Relaxed structures from a DFT study of these cases:
- atomic O on the W(110) surface; 1.8 O atoms/nm²
- subsurface interstitial O under the W(110) surface; 1.8 O atoms/nm²
- inward diffusion of O at the W(110) surface; 1.8 O atoms/nm²
- outward diffusion of O at the W(110) surface; 1.8 O atoms/nm²
- the transition state for diffusion of O into the W(110) surface; 1.8 O atoms/nm²

They can include metastable forms, forms that only their symmetry keeps from distorting, and reference structures, such as a clean host or a free molecule. Many lattices were held, and may come from another functional. Learned potentials proposed many of the starting structures, and made any amorphous part.

A slab (1 O and 48 W atoms), relaxed in rev-vdW-DF2 with the first 16 atoms held:
49
Lattice="7.7703 0 0 -2.5901 7.3259 0 0 0 24.7" pbc="T T F"
W 0 0 5.5
W 2.59 0.916 5.5
W 5.18 1.831 5.5
W 0 2.747 5.5
W 2.59 3.663 5.5
W 5.18 4.579 5.5
W 0 5.494 5.5
W 2.59 6.41 5.5
W 3.885 0 7.743
W 6.475 0.916 7.743
W 1.295 1.831 7.743
W 3.885 2.747 7.743
W -1.295 3.663 7.743
W 1.295 4.579 7.743
W 3.885 5.494 7.743
W -1.295 6.41 7.743
W 7.77 -0.001 9.991
W 2.592 0.918 9.988
W 5.18 1.832 9.991
W 0.001 2.747 9.987
W 2.591 3.663 9.991
W 5.181 4.579 9.986
W 0 5.494 9.991
W 2.59 6.411 9.987
W 6.477 0.917 12.222
W 1.294 1.832 12.228
W 3.885 2.747 12.231
W -1.292 3.662 12.23
W 1.295 4.58 12.222
W 3.884 5.497 12.23
W -1.294 6.412 12.228
W 1.296 7.325 12.228
W 7.766 0.006 14.485
W 2.587 0.912 14.49
W 5.176 1.823 14.487
W -0.005 2.741 14.466
W 2.584 3.656 14.487
W 5.182 4.581 14.471
W 0.007 5.492 14.485
W 2.586 6.404 14.466
W 6.487 0.917 16.633
W 6.477 3.633 16.647
W 1.292 4.59 16.633
W 3.855 5.487 16.647
W -1.355 6.326 16.628
W 1.291 1.805 16.703
W 3.919 2.795 16.661
W 1.271 7.314 16.703
O 2.961 1.44 17.881

A slab (1 O and 48 W atoms), relaxed in rev-vdW-DF2 with the first 16 atoms held:
49
Lattice="7.7703 0 0 -2.5901 7.3259 0 0 0 24.7" pbc="T T F"
W 0 0 5.5
W 2.59 0.916 5.5
W 5.18 1.831 5.5
W 0 2.747 5.5
W 2.59 3.663 5.5
W 5.18 4.579 5.5
W 0 5.494 5.5
W 2.59 6.41 5.5
W 3.885 0 7.743
W 6.475 0.916 7.743
W 1.295 1.831 7.743
W 3.885 2.747 7.743
W -1.295 3.663 7.743
W 1.295 4.579 7.743
W 3.885 5.494 7.743
W -1.295 6.41 7.743
W 0.001 0.001 10
W 2.581 0.926 9.978
W 5.192 1.85 9.982
W -0.012 2.728 9.983
W 2.599 3.653 9.978
W 5.179 4.576 10
W -0.007 5.495 9.996
W 2.597 6.409 9.996
W 3.918 0.115 12.132
W 1.262 4.463 12.134
W 6.482 0.919 12.27
W 1.295 1.807 12.259
W 3.884 2.771 12.259
W 6.468 3.659 12.27
W 3.924 5.495 12.258
W -1.335 6.408 12.258
O 1.29 5.954 13.44
W 5.186 1.84 14.54
W -0.008 2.735 14.539
W 0.029 0.012 14.567
W 2.573 0.943 14.57
W 2.605 3.632 14.57
W 5.149 4.563 14.568
W -0.14 5.432 14.695
W 2.727 6.467 14.692
W 3.877 0.02 16.728
W 1.283 1.819 16.728
W 3.895 2.756 16.729
W 1.3 4.555 16.729
W 6.481 0.937 16.771
W 6.466 3.637 16.771
W 3.902 5.488 16.798
W -1.315 6.413 16.799

A slab (1 O and 48 W atoms), relaxed in rev-vdW-DF2 with the first 16 atoms held:
49
Lattice="7.7703 0 0 -2.5901 7.3259 0 0 0 24.7" pbc="T T F"
W 0 0 5.5
W 2.59 0.916 5.5
W 5.18 1.831 5.5
W 0 2.747 5.5
W 2.59 3.663 5.5
W 5.18 4.579 5.5
W 0 5.494 5.5
W 2.59 6.41 5.5
W 3.885 0 7.743
W 6.475 0.916 7.743
W 1.295 1.831 7.743
W 3.885 2.747 7.743
W -1.295 3.663 7.743
W 1.295 4.579 7.743
W 3.885 5.494 7.743
W -1.295 6.41 7.743
W 2.604 0.91 9.968
W 5.181 1.831 10.006
W -0.011 2.758 9.968
W 2.606 3.686 9.972
W 5.172 4.575 10.003
W -0.001 5.495 10.006
W 2.589 6.401 10.003
W 5.177 7.322 9.998
W 1.353 1.914 12.065
W 6.427 0.888 12.233
W -1.305 6.355 12.233
W 3.886 2.743 12.265
W 6.468 3.653 12.258
W 1.29 4.578 12.265
W 3.878 5.485 12.265
W 1.289 7.315 12.258
O 0.906 1.281 13.853
W 5.193 1.805 14.548
W -0.029 5.498 14.548
W 2.708 0.86 14.6
W -0.092 2.839 14.6
W 2.589 3.662 14.555
W 5.142 4.527 14.566
W 2.554 6.357 14.566
W 5.062 7.158 14.664
W 6.455 0.896 16.735
W 3.866 2.716 16.742
W 1.272 4.55 16.742
W -1.307 6.385 16.735
W 1.309 1.852 16.81
W 6.446 3.65 16.786
W 3.84 5.43 16.779
W 1.293 7.294 16.786

A slab (1 O and 48 W atoms), relaxed in rev-vdW-DF2 with the first 16 atoms held:
49
Lattice="7.7703 0 0 -2.5901 7.3259 0 0 0 24.7" pbc="T T F"
W 0 0 5.5
W 2.59 0.916 5.5
W 5.18 1.831 5.5
W 0 2.747 5.5
W 2.59 3.663 5.5
W 5.18 4.579 5.5
W 0 5.494 5.5
W 2.59 6.41 5.5
W 3.885 0 7.743
W 6.475 0.916 7.743
W 1.295 1.831 7.743
W 3.885 2.747 7.743
W -1.295 3.663 7.743
W 1.295 4.579 7.743
W 3.885 5.494 7.743
W -1.295 6.41 7.743
W 2.592 0.918 9.992
W 5.181 1.833 9.988
W 0.001 2.749 9.992
W 2.589 3.662 9.99
W 5.18 4.579 9.987
W 0.001 5.496 9.988
W 2.59 6.41 9.987
W 5.179 7.324 9.991
W 3.894 0.007 12.23
W 6.481 0.922 12.236
W 1.303 1.842 12.226
W 3.893 2.752 12.236
W -1.292 3.673 12.23
W 1.297 4.588 12.236
W 3.877 5.483 12.214
W -1.291 6.418 12.236
W 5.115 7.234 14.409
W 2.666 0.937 14.49
W 5.207 1.838 14.497
W -0.005 2.826 14.49
W 2.617 3.701 14.498
W 5.186 4.574 14.494
W -0.003 5.522 14.497
W 2.584 6.414 14.494
O 0.902 1.276 15.515
W 3.906 0.034 16.723
W 6.368 0.923 16.699
W 3.924 2.767 16.684
W -1.27 3.694 16.724
W 1.3 4.622 16.684
W 3.903 5.519 16.686
W -1.253 6.311 16.7
W 1.471 2.08 17.183

A slab (1 O and 48 W atoms), relaxed in rev-vdW-DF2 with the first 16 atoms held:
49
Lattice="7.7703 0 0 -2.5901 7.3259 0 0 0 24.7" pbc="T T F"
W 0 0 5.5
W 2.59 0.916 5.5
W 5.18 1.831 5.5
W 0 2.747 5.5
W 2.59 3.663 5.5
W 5.18 4.579 5.5
W 0 5.494 5.5
W 2.59 6.41 5.5
W 3.885 0 7.743
W 6.475 0.916 7.743
W 1.295 1.831 7.743
W 3.885 2.747 7.743
W -1.295 3.663 7.743
W 1.295 4.579 7.743
W 3.885 5.494 7.743
W -1.295 6.41 7.743
W 2.59 0.911 9.992
W 5.161 1.836 9.987
W -0.004 2.745 9.992
W 2.607 3.686 9.976
W 5.179 4.572 10.002
W 0.01 5.478 9.987
W 2.584 6.407 10.002
W 5.168 7.309 9.974
W 1.391 1.968 12.135
W 6.351 0.934 12.222
W -1.237 6.3 12.222
W 3.893 2.76 12.263
W 6.479 3.63 12.274
W 1.303 4.591 12.263
W 3.859 5.459 12.269
W 1.262 7.319 12.274
O 0.381 0.539 13.022
W 2.601 0.877 14.591
W 5.158 1.79 14.566
W -0.041 2.745 14.591
W 2.562 3.624 14.553
W 5.15 4.532 14.553
W -0.033 5.46 14.566
W 2.555 6.367 14.553
W 5.086 7.193 14.798
W 1.264 1.79 16.726
W 3.855 2.719 16.739
W 6.451 3.619 16.72
W 1.276 4.543 16.739
W 1.259 7.29 16.72
W 6.417 0.87 16.818
W 3.821 5.406 16.795
W -1.321 6.341 16.819
